Relaxed structures: amorphous Hf60Y34Si6 oxide

A learned potential made each cell by melting and quenching, and DFT then relaxed it at 0 K.

A cell of the glass, with its volume free (Hf21O64Si2Y12), relaxed in r2SCAN+rVV10:
99
Lattice="10.7362 0 0 0 10.7362 0 0 0 10.7362" pbc="T T T"
O 5.783 4.944 0.022
O 5.225 9.047 0.041
O 8.864 5.529 0.065
O 2.066 0.754 0.164
Hf 0.212 1.735 0.196
O 8.952 1.467 0.397
O 2.583 3.527 0.428
O 5.098 2.493 0.499
Y 5.124 6.929 0.478
O 6.805 0.301 0.639
O 10.648 3.687 0.75
Hf 8.893 10.248 0.973
Y 1.9 5.485 1.268
O 10.441 8.646 1.326
Hf 3.358 1.928 1.424
O 7.454 3.175 1.528
Hf 1.626 9.619 1.572
O 0.038 0.357 1.759
Hf 5.579 9.978 1.846
O 3.618 10.584 1.916
Hf 5.736 4.111 2.013
Y 9.094 4.62 2.128
O 4.134 5.64 2.098
O 7.11 5.837 2.248
O 7.569 9.182 2.188
O 2.262 7.676 2.28
O 0.167 5.914 2.526
O 5.273 8.052 2.548
O 1.936 2.196 2.818
O 4.507 2.727 2.925
Hf 7.232 7.503 3.335
O 5.896 0.383 3.628
O 1.151 9.618 3.616
Hf 0.472 7.56 3.656
Y 0.249 1.222 3.762
Hf 3.898 6.902 3.772
O 10.015 3.382 3.863
O 9.148 7.736 3.865
O 8.85 0.741 3.989
O 6.637 3.747 3.968
Hf 7.18 1.743 4.376
Y 3.232 2.523 4.64
O 3.875 4.933 4.626
O 5.894 6.465 4.716
O 2.095 6.797 4.765
O 3.964 8.788 4.872
O 6.842 8.663 4.978
Si 10.574 4.033 5.239
O 1.491 3.86 5.409
O 10.224 5.606 5.407
Y 8.807 9.581 5.426
Hf 5.433 10.054 5.408
O 1.618 1.05 5.452
Hf 5.733 4.524 5.668
O 0.11 8.545 5.687
Y 2.088 9.596 5.841
O 7.192 0.413 5.941
O 4.244 0.806 6.029
O 6.721 2.707 6.25
Hf 2.724 5.379 6.375
O 10.069 3.082 6.464
O 4.181 3.413 6.579
Hf 6.349 7.341 6.749
O 7.03 5.407 6.918
Hf 10.155 6.986 6.876
O 8.364 7.889 6.86
O 4.469 6.186 6.955
O 1.441 6.699 7.286
O 5.813 9.255 7.274
Y 1.477 2.362 7.36
O 9.546 10.643 7.355
Y 8.511 1.916 7.509
Hf 5.186 1.713 7.675
O 1.288 0.048 7.953
O 2.989 8.903 7.953
O 2.102 4.374 8.095
O 9.486 5.849 8.388
O 0.013 8.448 8.531
Si 10.6 10.1 8.457
O 3.271 1.869 8.579
O 7.086 0.867 8.76
O 5.872 3.219 8.824
O 4.835 0.118 9.009
Hf 2.135 7.404 9.043
O 6.435 7.357 8.952
O 0.145 2.517 9.072
Y 7.234 5.201 9.092
Hf 6.433 9.541 9.241
Hf 2.923 10.514 9.23
O 8.452 3.352 9.283
Y 3.868 4.017 9.49
Hf 10.29 4.447 9.607
O 10.409 10.59 9.974
O 3.395 6.249 10.076
O 0.77 6.157 10.174
O 8.241 9.123 10.154
Y 9.689 7.474 10.363
O 2.181 8.926 10.426
Hf 7.042 2.16 10.505

A cell of the glass, with its volume free (Hf21O64Si2Y12), relaxed in r2SCAN+rVV10:
99
Lattice="10.7384 0 0 0 10.7384 0 0 0 10.7384" pbc="T T T"
Hf 7.009 8.456 0.043
Hf 9.741 3.047 0.12
O 2.831 5.399 0.105
O 8.875 5.016 0.333
O 0.482 6.755 0.256
O 1.223 9.57 0.321
O 8.471 1.371 0.363
O 0.549 1.569 0.402
O 0.638 4.139 0.419
Hf 10.105 10.51 0.431
Si 2.064 6.755 0.456
O 4.988 8.243 0.596
Hf 5.225 2.886 0.783
O 5.257 4.946 0.954
Hf 3.268 9.307 1.036
O 8.524 9.314 1.03
O 3.045 0.585 1.416
O 5.932 1.043 1.5
Hf 7.129 5.389 1.604
Hf 10.351 5.663 1.75
O 2.606 7.425 1.845
Y 1.893 3.049 1.991
O 7.169 7.459 1.959
O 9.546 2.998 2.133
O 6.897 3.344 2.077
O 9.764 0.197 2.364
Hf 7.845 1.444 2.486
O 4.035 2.76 2.55
O 10.346 7.567 2.64
Hf 4.493 0.706 3.015
O 0.748 4.728 3.032
O 4.151 9.403 2.958
O 8.766 5.362 3.126
Y 4.506 7.03 3.147
Hf 8.372 8.696 3.089
O 6.257 5.588 3.5
O 1.3 9.566 3.624
O 7.521 10.363 3.594
O 0.968 2.307 3.929
Si 0.441 8.224 3.901
O 6.052 1.582 4.062
Hf 10.047 3.502 4.053
Y 5.38 3.669 4.109
O 3.681 5.231 4.136
O 8.775 1.924 4.305
Y 10.536 0.351 4.457
O 3.369 0.94 4.635
O 7.228 7.8 4.655
O 9.81 8.781 4.694
O 1.301 7.303 4.889
Hf 7.674 5.77 5.068
O 4.122 7.547 5.325
Y 2.924 9.591 5.293
O 9.566 4.93 5.51
Y 7.092 0.598 5.745
O 7.244 3.864 5.715
Y 2.24 2.35 5.899
O 4.228 3.502 6.026
O 5.059 9.863 5.98
Hf 3.763 5.578 6.093
O 1.251 0.393 6.218
O 5.848 5.919 6.213
O 10.561 2.712 6.277
Hf 5.961 8.013 6.286
O 9.359 0.117 6.362
Y 0.21 6.32 6.517
O 1.929 5.057 6.838
O 8.436 6.83 6.942
Hf 8.935 3.678 7.176
O 7.047 9.588 7.209
O 7.791 1.984 7.443
Y 9.058 8.963 7.479
O 3.051 9.292 7.486
Hf 10.569 1.099 7.65
Y 5.735 3.423 7.693
O 5.494 1.144 7.858
O 0.363 8.046 7.852
Hf 4.942 9.989 8.178
O 1.922 2.262 8.315
O 7.512 4.61 8.335
O 4.122 4.95 8.301
O 10.193 5.121 8.317
O 5.326 7.904 8.255
O 0.949 0.047 8.939
O 9.75 2.62 8.874
Hf 1.735 8.988 8.876
Y 1.967 4.31 9.047
Hf 8.555 6.092 9.087
O 9.222 10.713 9.089
Hf 7.401 1.052 9.265
O 8.526 8.057 9.423
O 6.381 10.14 9.762
O 3.538 10.272 9.796
O 6.328 2.697 9.858
Y 4.722 6.349 9.868
O 2.777 7.704 10.038
Hf 2.303 1.123 10.121
O 6.885 6.41 10.371
O 3.312 2.797 10.596

A cell of the glass, with its volume free (Hf21O64Si2Y12), relaxed in r2SCAN+rVV10:
99
Lattice="10.8247 0 0 0 10.8247 0 0 0 10.8247" pbc="T T T"
O 5.406 2.595 0.24
O 6.192 5.402 0.352
O 9.218 6.249 0.411
O 8.319 3.749 0.703
Hf 2.265 6.811 0.753
Y 4.751 9.226 0.814
O 0.637 4.87 0.94
Hf 7.502 7.239 0.912
O 0.407 7.911 0.975
Hf 0.916 9.891 0.997
O 1.766 0.929 1.076
Hf 0.758 2.809 1.055
Hf 3.76 1.962 1.239
Y 8.145 10.451 1.244
O 4.124 6.716 1.69
O 2.645 9.031 1.72
O 10.092 1.817 2.11
Hf 10.276 6.231 2.145
O 6.558 8.798 2.068
Hf 5.263 5.263 2.343
Hf 8.406 2.909 2.409
O 7.284 1.254 2.463
O 9.124 8.006 2.49
O 4.271 0.574 2.631
O 4.198 3.486 2.632
O 7.168 6.253 2.689
O 1.541 6.458 2.744
O 0.13 10.243 2.936
O 1.477 2.656 3.098
O 9.288 4.69 3.177
O 6.721 3.728 3.372
Y 2.89 9.945 3.67
Y 5.655 1.859 3.793
Hf 0.138 1.331 3.966
Hf 9.976 8.861 4.078
O 5.321 6.071 4.201
Y 6.52 8.314 4.223
O 10.533 6.825 4.329
Si 1.373 6.863 4.339
O 8.21 9.806 4.275
Hf 7.657 5.212 4.408
O 9.043 2.101 4.603
O 1.466 8.483 4.696
O 4.543 9.179 4.782
O 1.802 0.524 4.978
Y 2.431 3.43 5.025
O 2.313 5.842 5.153
O 4.168 2.045 5.467
O 7.787 6.893 5.473
O 10.186 10.565 5.463
O 0.358 2.817 5.589
O 6.513 1.34 5.881
Si 9.586 2.956 5.96
O 8.971 4.462 6
Hf 8.157 0.122 6.114
O 6.357 4.586 6.171
Y 4.493 6.078 6.207
O 6.776 9.504 6.37
Y 4.783 10.608 6.461
Hf 1.005 10.296 6.652
O 3.62 4.178 6.792
Hf 5.34 2.997 6.994
O 9.122 1.99 7.183
Hf 7.819 5.895 7.349
O 0.542 8.57 7.515
O 2.85 9.921 7.48
O 6.107 6.858 7.878
O 3.479 6.662 8.018
O 0.543 0.709 8.086
O 8.691 10.377 8.066
O 8.831 7.279 8.259
O 3.89 2.049 8.364
O 6.548 2.367 8.427
O 1.194 4.21 8.397
O 5.404 10.319 8.443
Hf 2.259 8.124 8.579
Y 7.067 8.881 8.664
O 5.222 4.476 8.815
O 8.299 4.6 8.832
Hf 3.019 4.009 8.898
Hf 9.52 1.155 9.159
Y 2.326 0.797 9.372
Hf 4.881 6.357 9.647
O 1.036 6.84 9.618
Y 10.196 8.406 9.567
Hf 5.764 0.981 9.722
Y 10.403 4.927 9.678
O 1.542 9.586 9.912
Hf 6.965 3.683 10.075
O 7.87 1.55 10.229
O 10.554 2.641 10.167
O 3.497 7.919 10.243
O 3.237 5.344 10.438
O 6.04 7.806 10.389
O 2.496 2.834 10.616
O 8.373 8.703 10.64
O 4.021 0.387 10.716
O 10.099 10.633 10.692
O 6.456 10.358 10.821

A cell of the glass, with its volume free (Hf21O64Si2Y12), relaxed in r2SCAN+rVV10:
99
Lattice="10.9216 0 0 0 10.9216 0 0 0 10.9216" pbc="T T T"
Hf 10.766 3.444 0.087
Hf 8.06 1.117 0.323
O 8.814 8.595 0.318
O 2.887 8.662 0.358
O 3.742 2.885 0.657
O 4.672 5.816 0.732
O 7.491 6.019 0.776
O 0.292 7.511 0.774
Hf 2.625 10.526 0.779
Hf 10.423 9.394 1.115
O 9.065 2.78 1.199
O 10.227 5.135 1.256
Y 6.821 8.17 1.26
O 9.452 0.185 1.458
O 6.638 0.547 1.543
Hf 5.285 2.003 1.587
O 0.896 2.578 1.597
O 6.417 3.661 1.633
O 2.444 6.469 1.809
Si 4.065 6.407 2.096
O 3.826 0.44 2.196
O 1.155 10.363 2.296
Y 8.288 4.534 2.546
O 4.946 7.695 2.52
Y 2.54 3.529 2.609
Hf 0.299 6.452 2.606
Y 10.449 1.622 2.889
O 10.255 8.53 2.989
O 4.517 2.647 3.357
O 4.047 5.425 3.44
O 7.589 8.1 3.416
O 1.263 4.978 3.643
O 9.589 6.072 3.756
O 6.684 5.102 3.95
O 9.466 3.183 4.149
O 1.391 7.578 4.052
Hf 0.866 9.549 4.12
Hf 3.616 0.769 4.186
O 1.997 1.971 4.218
O 10.525 0.221 4.521
Y 5.937 7.077 4.51
Hf 9.093 7.735 4.669
O 6.745 2.34 4.846
Hf 5.453 3.861 4.908
Hf 2.473 6.054 4.89
O 2.557 10.118 5.018
O 5.162 10.356 4.985
O 3.898 7.452 5.392
Si 9.596 3.303 5.75
O 3.5 4.42 5.738
O 10.488 8.973 5.717
O 4.303 1.758 5.812
Hf 6.288 0.841 6.026
O 7.565 7.522 5.965
O 0.184 3.719 6.256
Hf 9.847 0.023 6.402
O 5.964 5.309 6.449
Hf 4.062 9.237 6.377
O 7.873 10.503 6.433
O 9.193 1.933 6.574
Y 2.304 2.561 6.572
O 8.562 4.252 6.596
O 1.7 6.445 6.704
O 9.91 6.463 6.758
O 0.721 0.957 7.235
Hf 7.822 6.02 7.289
O 6.371 2.098 7.605
Y 4.091 5.825 7.599
O 5.199 7.972 7.571
Y 0.603 8.281 7.602
Hf 0.3 5.198 7.709
O 2.576 9.278 7.707
O 5.264 10.533 7.73
O 2.103 4.279 8.085
O 10.076 10.022 8.247
Y 7.325 9.267 8.439
O 3.607 2.043 8.479
Y 8.159 2.934 8.458
O 8.306 7.371 8.682
Hf 5.316 1.162 9.073
O 7.384 4.902 9.113
Hf 0.256 0.686 9.151
O 0.436 6.797 9.203
O 3.205 6.93 9.249
O 10.076 4.421 9.253
O 4.645 4.524 9.336
Y 4.186 8.872 9.432
O 7.341 0.284 9.542
O 9.621 1.776 9.797
Hf 2.954 3.464 9.775
O 1.258 2.233 9.925
O 6.123 8.701 10.236
O 4.047 0.105 10.366
O 6.404 2.479 10.386
Y 9.306 6.519 10.416
O 0.816 10.324 10.609
Hf 1.948 6.737 10.702
O 1.638 4.719 10.829
Hf 6.119 4.673 10.77
